Relaxed point defects in Sr3GeS4 (Pmn21)

Each is one defect in a periodic cell, named by the atoms that it adds and removes. Nearby atoms may have rearranged, and its site needn't be the most stable one. Unless it was free, the lattice is the bulk crystal's, which may come from another functional.

P in place of one S atom (Ge6PS23Sr18, charge +1), loosely relaxed in r2SCAN:
48
Lattice="0 5.9894 -8.4579 8.4978 5.9894 0 8.4978 -5.9894 -8.4579" pbc="T T T"
S 12.753 3.015 -16.902
S 15.251 6.094 -15.264
S 10.231 0.086 -15.201
Sr 10.688 2.999 -14.728
Sr 8.468 0.013 -12.697
S 12.785 3.438 -12.706
S 8.481 3.003 -12.641
Sr 8.476 5.992 -12.484
Ge 12.782 5.854 -12.45
S 6.08 0.007 -10.873
S 10.956 0.019 -10.946
S 10.974 5.989 -10.862
S 6.021 5.969 -10.801
Sr 6.336 2.981 -10.568
Sr 10.644 2.986 -10.594
Sr 14.826 2.999 -10.621
Sr 10.64 9.015 -10.599
S 8.499 1.964 -8.57
P 8.504 -2.518 -8.5
Sr 12.703 0.006 -8.501
Sr 4.21 6.005 -8.464
Sr 12.745 5.983 -8.478
S 8.5 8.484 -8.534
S 4.241 2.993 -8.437
S 12.698 2.99 -8.432
Ge 8.547 6.101 -8.252
Ge 8.526 -5.107 -8.142
Ge 8.508 -0.207 -7.708
S 6.7 5.967 -6.7
S 10.326 5.979 -6.643
S 6.616 -0.027 -6.416
S 10.375 -0.018 -6.394
Sr 2.08 2.971 -6.395
Sr 6.4 2.976 -6.38
Sr 6.42 8.961 -6.41
Sr 6.296 -2.991 -6.279
Sr 10.575 2.976 -6.348
S 4.271 3.444 -4.323
Sr 8.474 5.996 -4.261
S 8.487 8.995 -4.268
S 4.211 -2.58 -4.218
S 8.478 2.995 -4.227
Ge 4.251 -0.16 -3.954
Ge 4.315 5.852 -4.02
S 2.383 0.018 -2.411
S 6.095 5.967 -2.391
Sr 2.181 3.035 -2.201
Sr 6.322 3.005 -2.154

P in place of one S atom (Ge6PS23Sr18, atomic moments summing to 0.6 μB), relaxed in r2SCAN:
48
Lattice="0 5.9894 -8.4579 8.4978 5.9894 0 8.4978 -5.9894 -8.4579" pbc="T T T"
Ge 8.651 0.295 -16.317
S 15.165 5.992 -15.078
P 10.452 -0.009 -14.955
Sr 10.631 3.011 -14.783
S 8.48 3.007 -12.656
S 12.77 3.424 -12.694
Sr 8.472 -0.006 -12.628
S 16.969 2.978 -12.648
Ge 12.707 -0.183 -12.445
Ge 12.806 5.844 -12.426
S 14.572 0.006 -10.864
S 6.068 5.999 -10.865
S 10.935 6.008 -10.893
S 6.069 -0.004 -10.803
S 10.913 -0.006 -10.837
Sr 6.347 3.024 -10.573
Sr 10.638 3.029 -10.59
Sr 14.836 3.002 -10.575
Sr 10.639 9.015 -10.589
Sr 12.733 0.007 -8.472
S 8.499 2.553 -8.475
S 4.242 2.98 -8.451
Sr 4.237 5.994 -8.494
Sr 12.712 5.989 -8.457
S 8.492 8.549 -8.484
S 8.49 -3.413 -8.444
S 12.754 -2.968 -8.449
S 12.735 2.994 -8.434
Ge 8.543 0.139 -8.211
Ge 8.528 6.128 -8.238
S 6.682 -0.013 -6.655
S 6.676 5.965 -6.674
S 10.33 0.012 -6.606
S 10.304 5.962 -6.623
Sr 6.376 2.961 -6.364
Sr 6.398 8.935 -6.363
Sr 6.369 -2.995 -6.328
Sr 2.095 2.939 -6.348
Sr 10.591 2.969 -6.35
Sr 8.455 5.982 -4.253
S 4.245 -2.57 -4.244
Sr 8.475 0.006 -4.234
S 8.481 2.995 -4.214
S 4.234 3.397 -4.236
Ge 4.271 -0.143 -3.995
S 2.411 0.011 -2.443
Sr 2.14 3.001 -2.125
Sr 6.345 3.024 -2.131

P in place of one S atom (Ge12PS47Sr36, charge -1), relaxed in r2SCAN:
96
Lattice="-8.4978 -5.9894 -8.4579 8.4978 -5.9894 -8.4579 0 -11.9788 8.4579" pbc="T T T"
Sr -0.002 -11.983 -12.714
S -0.002 -14.987 -12.648
S -0.002 -8.993 -12.623
S -2.414 -11.985 -10.828
S 2.409 -11.985 -10.825
Sr -2.133 -14.96 -10.556
Sr 2.13 -14.96 -10.558
Sr -2.142 -8.971 -10.563
Sr 2.14 -8.971 -10.564
P -0.002 -21.292 -8.467
S -0.001 -15.384 -8.454
Sr -4.256 -11.986 -8.457
Sr 4.254 -11.987 -8.458
Sr -4.273 -5.987 -8.451
Sr 4.271 -5.987 -8.45
S -4.254 -14.984 -8.428
S 4.249 -14.985 -8.428
S -0.001 -9.389 -8.433
S -4.248 -8.993 -8.419
S 4.244 -8.993 -8.419
Ge -0.001 -23.632 -8.203
Ge -0.002 -17.889 -8.177
Ge -0.002 -11.821 -8.198
Ge -0.002 -5.841 -8.188
S -1.848 -17.979 -6.593
S 1.846 -17.979 -6.594
S -6.653 -11.994 -6.597
S -1.839 -11.988 -6.605
S 1.836 -11.988 -6.607
S 6.65 -11.995 -6.596
S -1.843 -6.005 -6.599
S 1.839 -6.005 -6.6
S -6.599 -6.015 -6.546
S 6.595 -6.015 -6.544
Sr -2.092 -21.022 -6.356
Sr 2.089 -21.021 -6.356
Sr -2.096 -15.008 -6.349
Sr 2.093 -15.007 -6.348
Sr -6.4 -8.992 -6.336
Sr -2.116 -9.013 -6.329
Sr 2.112 -9.012 -6.328
Sr 6.396 -8.993 -6.336
S -4.256 -20.579 -4.205
S 4.255 -20.58 -4.205
Sr -0.001 -17.99 -4.236
S -0.002 -14.983 -4.195
S -4.234 -14.566 -4.234
S 4.233 -14.566 -4.234
Sr -0.001 -11.991 -4.23
S -0.003 -8.993 -4.194
S -4.247 -8.587 -4.208
S 4.245 -8.586 -4.207
Sr -0.001 -5.995 -4.222
S -0.002 -2.998 -4.193
Ge -4.243 -18.157 -3.975
Ge 4.236 -18.158 -3.976
Ge -4.243 -12.144 -3.98
Ge 4.236 -12.144 -3.979
Ge -4.254 -6.157 -3.964
Ge 4.248 -6.156 -3.964
S -6.073 -17.976 -2.395
S -2.411 -17.974 -2.372
S 2.407 -17.974 -2.369
S 6.069 -17.976 -2.398
S -6.076 -11.976 -2.39
S -2.408 -11.979 -2.378
S 2.403 -11.978 -2.375
S 6.072 -11.975 -2.392
S -2.399 -5.993 -2.362
S 2.394 -5.993 -2.359
Sr -6.362 -14.963 -2.106
Sr -2.142 -14.963 -2.109
Sr 2.139 -14.962 -2.11
Sr 6.359 -14.963 -2.104
Sr -2.141 -8.967 -2.101
Sr 2.138 -8.967 -2.103
Sr -2.135 -2.972 -2.092
Sr 2.132 -2.972 -2.093
S -0.002 -15.397 0.016
S -4.216 -14.977 0.029
S 4.212 -14.976 0.029
Sr -4.257 -11.995 -0.001
Sr 4.255 -11.995 -0.001
S -0.001 -9.417 0.009
S -0.002 -3.463 0.008
Ge -0.003 -11.837 0.262
Ge -0.002 -5.865 0.265
S -1.838 -11.995 1.856
S 1.834 -11.993 1.854
Sr -2.114 -15.005 2.128
Sr 2.111 -15.004 2.129
Sr -2.113 -9.016 2.122
Sr 2.11 -9.014 2.124
Sr -0.001 -11.974 4.245
S -0.002 -8.987 4.226
Sr -0.001 -6.002 4.227
